Relaxed surfaces of BiIn3Te2 (P-3m1)

Miller indices refer to the conventional cell with roughly a = 4.4 Å, c = 10.7 Å. A slab's termination, or an adsorbate's site, needn't be the most stable one. Unless it was free, the lattice is the bulk crystal's, which may come from another functional.

A (01-12) slab (5 Bi, 15 In and 10 Te atoms), relaxed in r2SCAN+rVV10:
30
Lattice="4.3786 0 0 0 13.15 0 0 0 26.8947" pbc="T T F"
Bi 0 13.126 6.912
Te 0 8.858 7.193
Te 0 4.352 7.257
In 2.189 6.608 7.346
In 2.189 2.157 7.437
In 2.189 10.975 7.355
In 0 0.069 9.958
In 0 4.367 10.289
Te 2.189 6.61 10.342
In 0 8.804 10.327
Te 2.189 11.006 10.343
Bi 2.189 2.162 10.438
Bi 0 4.374 13.447
In 2.189 6.584 13.421
In 2.189 10.949 13.447
Te 0 13.134 13.429
In 2.189 2.163 13.474
Te 0 8.764 13.465
Bi 2.189 6.586 16.457
Te 2.189 2.138 16.553
In 0 4.381 16.606
Te 2.189 10.892 16.552
In 0 13.094 16.568
In 0 8.678 16.937
In 2.189 2.139 19.549
In 2.189 6.59 19.457
In 2.189 10.922 19.54
Te 0 4.396 19.638
Te 0 13.04 19.701
Bi 0 8.771 19.983

A (10-12) slab (5 Bi, 15 In and 10 Te atoms), relaxed in r2SCAN+rVV10 with the first 10 atoms held:
30
Lattice="4.3786 0 0 0 13.15 0 0 0 28.9599" pbc="T T F"
In 2.189 3.699 12.437
Te 0 10.232 12.407
In 0 7.292 13.426
Te 2.189 0.759 13.455
Bi 0 4.402 14.48
In 2.189 10.977 14.48
In 0 1.512 15.534
Te 2.189 8.045 15.505
In 2.189 5.105 16.523
Te 0 11.722 16.553
Te 2.189 3.854 6.13
In 0 10.348 7.273
In 0 4.738 7.69
In 2.189 1.694 8.28
Bi 0 7.367 8.87
Te 2.189 11.823 8.931
Te 0 2.91 10.006
In 2.189 9.477 10.604
Bi 2.189 6.507 10.868
In 0 13.111 11.252
In 0 8.843 17.708
Bi 2.189 2.298 18.092
In 2.189 12.478 18.356
Te 0 5.895 18.954
Te 2.189 10.131 20.029
Bi 0 1.438 20.09
In 2.189 7.11 20.68
In 0 4.066 21.27
In 0 11.607 21.687
Te 2.189 4.95 22.83

A (01-13) slab (10 Bi, 30 In and 20 Te atoms), relaxed in r2SCAN+rVV10 with the first 22 atoms held:
60
Lattice="4.3786 0 0 0 31.2933 0 0 0 27.4775" pbc="T T F"
Te 0 9.801 11.579
Te 2.189 25.448 11.579
In 2.189 7.636 12.031
In 0 23.283 12.031
Bi 0 5.514 12.437
Bi 2.189 21.161 12.437
In 2.189 3.392 12.843
In 0 19.038 12.843
Te 0 1.227 13.295
Te 2.189 16.874 13.295
In 0 14.716 13.739
In 2.189 30.362 13.739
Te 2.189 12.558 14.183
Te 0 28.205 14.183
In 0 10.393 14.634
In 2.189 26.04 14.634
Bi 2.189 8.271 15.041
Bi 0 23.918 15.041
In 0 6.149 15.447
In 2.189 21.795 15.447
Te 2.189 3.984 15.898
Te 0 19.631 15.898
In 0 13.879 7.544
In 2.189 29.245 7.561
Te 2.189 11.61 7.912
Te 0 27.041 7.893
Bi 0 1.818 8.132
Te 2.189 7.468 8.419
In 2.189 24.837 8.535
In 0 9.605 8.599
Te 0 22.576 8.965
In 0 5.668 9.374
In 2.189 20.568 9.507
Bi 2.189 3.316 9.658
Bi 0 18.402 9.659
In 2.189 16.367 10.362
In 0 0.314 10.559
Te 0 14.197 10.637
Te 2.189 29.704 10.7
In 0 27.428 10.842
In 2.189 12.014 10.977
In 2.189 17.418 16.501
In 0 2.004 16.636
Te 0 15.235 16.84
Te 2.189 31.021 16.777
In 0 29.118 16.918
In 2.189 13.065 17.116
Bi 0 11.029 17.819
Bi 2.189 26.115 17.819
In 2.189 8.863 17.971
In 0 23.763 18.103
Te 0 6.855 18.512
In 2.189 4.594 18.943
In 0 19.826 18.878
Te 2.189 21.963 19.058
Bi 0 27.614 19.346
Te 0 2.39 19.584
Te 2.189 17.822 19.565
In 2.189 0.186 19.917
In 0 15.552 19.934

A (01-11) slab (8 Bi, 24 In and 16 Te atoms), relaxed in r2SCAN+rVV10 with the first 18 atoms held:
48
Lattice="8.7572 0 0 -2.1893 11.3923 0 0 0 28.763" pbc="T T F"
Te 2.189 5.467 12.002
Te 6.568 5.467 12.002
In 0 7.589 12.594
In 4.379 7.589 12.594
Te 2.189 9.712 13.185
Te 6.568 9.712 13.185
In 2.189 0.451 13.773
In 6.568 0.451 13.773
Bi 0 2.524 14.381
Bi 4.379 2.524 14.381
In 2.189 4.598 14.99
In 6.568 4.598 14.99
Te 0 6.729 15.578
Te 4.379 6.729 15.578
In 2.189 8.852 16.169
In 6.568 8.852 16.169
Te 0 10.974 16.761
Te 4.379 10.974 16.761
Bi 0.032 0.43 6.658
In 6.857 2.236 8.017
In 1.937 2.253 8.014
Te 4.385 3.968 8.208
Te 0.004 4.415 8.459
In 2.271 6.449 9.099
In 6.505 6.465 9.119
Te 4.381 8.671 9.426
Te 0 8.577 9.533
In 6.607 10.712 9.456
In 2.18 10.507 10.323
Bi 2.146 1.182 10.762
Bi 6.627 1.171 10.756
In 4.392 3.276 11.282
In -0.001 3.394 11.374
In 4.38 1.655 17.389
In -0.013 1.772 17.481
Bi 2.233 3.867 18.001
Bi 6.509 3.878 18.007
In 0.01 5.934 18.44
Te 2.19 7.864 19.23
In 4.34 5.729 19.307
Te 6.566 7.77 19.337
In 4.442 9.976 19.644
In -0.082 9.992 19.664
Te 4.375 0.633 20.304
Te -0.007 1.081 20.555
In 2.442 2.796 20.749
In 6.279 2.813 20.746
Bi 4.346 4.618 22.105
